Relaxed surfaces of AgO (I41/a)

Miller indices refer to the conventional cell with roughly a = 6.9 Å, c = 9.2 Å. A slab's termination, or an adsorbate's site, needn't be the most stable one. Unless it was free, the lattice is the bulk crystal's, which may come from another functional.

A (110) slab (24 Ag and 24 O atoms), relaxed in r2SCAN:
48
Lattice="6.6775 0 0 -0.3061 6.6704 0 0 0 27.3659" pbc="T T F"
O -0.106 6.059 7.067
O 6.127 3.468 7.476
Ag 1.498 4.801 7.575
Ag 4.914 5.045 7.636
Ag 5.035 1.759 7.699
O 3.689 6.645 7.872
O 3.325 3.814 8.019
Ag 1.054 0.949 8.137
O 1.559 2.275 9.688
O 5.396 1.693 9.919
Ag 2.997 6.649 9.9
Ag 3.24 3.352 10
Ag -0.116 3.349 10.128
Ag 6.173 6.611 10.384
O 4.884 4.449 10.471
O 0.96 5.036 10.51
O 2.82 0.094 12.019
O 3.223 2.879 11.987
Ag 1.65 1.706 12.448
Ag 4.952 1.696 12.457
Ag 1.511 5.049 12.458
Ag 4.766 4.959 12.54
O 0.491 3.329 12.829
O 0.042 0.572 12.94
O 2.009 5.071 14.426
O 4.742 5.645 14.537
Ag 6.481 3.32 14.826
Ag 0.043 0.074 14.908
Ag 3.375 0.059 14.918
Ag 3.213 3.356 14.909
O 1.71 1.154 15.347
O 4.474 1.684 15.379
O 5.967 3.415 16.895
O -0.251 6.193 16.856
Ag 1.39 4.802 16.982
Ag 4.791 5.04 17.238
Ag 4.946 1.723 17.366
O 3.19 3.801 17.447
Ag 1.573 1.631 17.466
O 3.64 6.665 17.678
Ag 2.339 6.1 19.228
O 5.404 1.828 19.347
O 1.537 2.322 19.494
Ag 3.272 3.443 19.667
Ag -0.117 3.472 19.73
Ag 6.474 0.049 19.791
O 4.929 4.612 19.89
O 0.82 5.174 20.299

A (001) slab (24 Ag and 24 O atoms), relaxed in r2SCAN:
48
Lattice="6.8288 0 0 0 6.8288 0 0 0 26.6463" pbc="T T F"
O 1.315 4.77 6.962
O 5.514 5.473 6.962
Ag 3.049 3.743 7.614
Ag 6.528 3.744 7.583
Ag 0.3 6.499 7.583
Ag 3.779 6.5 7.614
O 1.949 0.758 7.903
O 4.879 2.657 7.903
O 6.132 0.307 9.279
O 0.697 3.107 9.279
Ag 1.812 1.524 9.763
Ag 5.017 1.891 9.763
Ag 1.617 4.925 10.004
Ag 5.212 5.318 10.004
O 3.979 3.542 10.261
O 2.85 6.702 10.261
O 5.049 1.156 11.686
O 1.78 2.258 11.686
Ag 6.826 0.067 12.108
Ag 0.003 3.347 12.108
Ag 3.43 0.002 12.168
Ag 3.399 3.412 12.168
O 5.089 4.49 12.554
O 1.74 5.753 12.554
O 2.783 3.447 14.092
O 4.046 6.796 14.092
Ag 1.64 1.704 14.538
Ag 5.189 1.71 14.538
Ag 1.705 5.137 14.479
Ag 5.124 5.106 14.479
O 6.278 3.487 14.961
O 0.551 6.756 14.961
O 1.834 4.557 16.385
O 4.994 5.686 16.385
Ag 3.218 0.09 16.642
Ag 3.611 3.324 16.642
Ag 0.184 3.519 16.883
Ag 6.645 6.724 16.883
O 1.4 1.01 17.367
O 5.429 2.404 17.367
O 0.95 3.657 18.743
O 5.879 6.587 18.743
Ag 4.793 4.756 19.032
Ag 2.036 5.487 19.032
Ag 4.792 1.407 19.064
Ag 2.037 2.008 19.064
O 3.063 0.393 19.684
O 3.766 3.022 19.684

A (101) slab (16 Ag and 16 O atoms), relaxed in r2SCAN with the first 13 atoms held:
32
Lattice="6.6775 0 0 3.1857 5.8685 0 0 0 24.951" pbc="T T F"
Ag 0.306 0.182 11.054
Ag 3.645 0.182 11.054
Ag 1.899 3.116 11.054
Ag 5.238 3.116 11.054
O 3.074 1.901 12.18
O 6.97 2.825 12.263
O 4.73 5.465 12.688
O 8.652 5.077 13.098
Ag 2.052 1.221 13.798
Ag 5.391 1.221 13.798
Ag 3.645 4.155 13.798
Ag 6.984 4.155 13.798
O 5.315 3.234 14.499
O 2.138 2.893 7.471
O 5.606 2.798 7.594
Ag 3.921 1.79 8.327
Ag 7.278 1.844 8.274
Ag 8.942 4.705 8.339
Ag 5.436 4.685 8.352
O 2.173 0.763 9.025
O 5.848 0.714 9.198
O 7.35 4.303 9.948
O 3.535 3.674 10.029
O 2.514 2.855 14.879
O 1.038 0.365 15.452
O 7.144 5.709 15.463
Ag 4.125 1.969 16.386
Ag 7.117 2.058 16.486
Ag 8.852 4.834 16.491
Ag 5.522 4.991 16.486
O 3.947 3.974 17.205
O 6.89 3.852 17.381

A (321) slab (48 Ag and 48 O atoms), relaxed in r2SCAN with the first 38 atoms held:
96
Lattice="6.6775 0 0 2.5735 17.3611 0 0 0 25.5316" pbc="T T F"
O 3.909 3.41 10.807
Ag 1.746 1.756 10.911
Ag 5.085 1.756 10.911
Ag 3.033 10.436 10.911
Ag 6.371 10.436 10.911
O 6.26 0.102 11.014
O 3.479 0.766 11.663
O 1.517 6.076 11.798
Ag 3.186 7.233 11.838
Ag 6.524 7.233 11.838
O 7.61 8.949 11.807
Ag 4.472 15.913 11.838
Ag 7.811 15.913 11.838
O 5.439 5.516 11.87
O 4.855 8.389 11.878
O 2.893 13.699 12.014
O 6.789 14.364 12.662
Ag 3.339 4.029 12.766
Ag 6.677 4.029 12.766
Ag 4.625 12.71 12.766
Ag 7.964 12.71 12.766
O 2.462 11.056 12.87
O 6.358 11.72 13.518
Ag 0.153 0.825 13.693
Ag 3.492 0.825 13.693
O 5.161 1.982 13.733
O 1.238 2.542 13.662
Ag 1.44 9.506 13.693
Ag 4.779 9.506 13.693
O 8.319 16.47 13.725
O 4.396 17.03 13.653
O 3.199 7.292 13.869
O 7.095 7.956 14.517
Ag 1.593 6.302 14.621
Ag 4.932 6.302 14.621
Ag 2.88 14.983 14.621
Ag 6.218 14.983 14.621
O 2.768 4.648 14.725
O 6.013 12.307 7.205
Ag 7.998 12.241 7.683
Ag 5.185 14.302 7.665
Ag 7.122 5.49 7.845
O 2.295 0.707 8.007
Ag 3.324 2.492 8.149
O 3.352 12.661 8.088
Ag 6.56 2.488 8.233
O 1.643 3.663 8.182
O 4.656 4.039 8.163
Ag 4.75 11.116 8.164
O 4.89 1.26 8.304
O 6.037 9.46 8.489
O 3.383 9.807 8.932
Ag 6.237 16.751 8.897
Ag 4.564 8.178 9.038
O 5.819 6.598 9.126
Ag 7.906 8.435 9.115
Ag 3.262 17.355 9.177
O 2.991 7.185 9.79
Ag 4.93 4.93 9.95
O 7.42 15.332 9.903
Ag 2.979 13.385 9.992
O 4.555 14.78 9.965
Ag 1.796 4.777 10.091
O 7.875 12.372 10.143
Ag 6.284 13.658 10.184
O 5.112 12.128 10.843
O 6.732 3.033 10.91
O 6.632 5.029 14.625
O 4.167 13.29 14.709
Ag 5.069 3.418 15.407
Ag 3.014 11.744 15.42
O 8.068 12.972 15.405
O 4.684 10.595 15.531
Ag 1.711 3.122 15.604
O 1.849 10.084 15.624
Ag 6.291 11.939 15.555
O 3.624 0.861 15.779
Ag 5.65 0.895 16.37
Ag 6.053 8.04 16.383
O 0.975 1.384 16.579
Ag 3.053 8.678 16.584
Ag 4.752 17.098 16.609
O 6.012 15.478 16.719
Ag 8.085 15.555 17.073
O 1.769 6.849 17.205
O 4.979 4.436 17.344
Ag 3.357 5.644 17.342
O 2.102 4.031 17.404
Ag 6.805 5.53 17.353
Ag 4.683 14.062 17.446
O 3.447 15.704 17.355
O 4.392 7.376 17.493
O 6.072 12.564 17.48
Ag 3.712 2.449 17.692
Ag 8.065 12.929 17.88
O 3.345 12.846 18.15
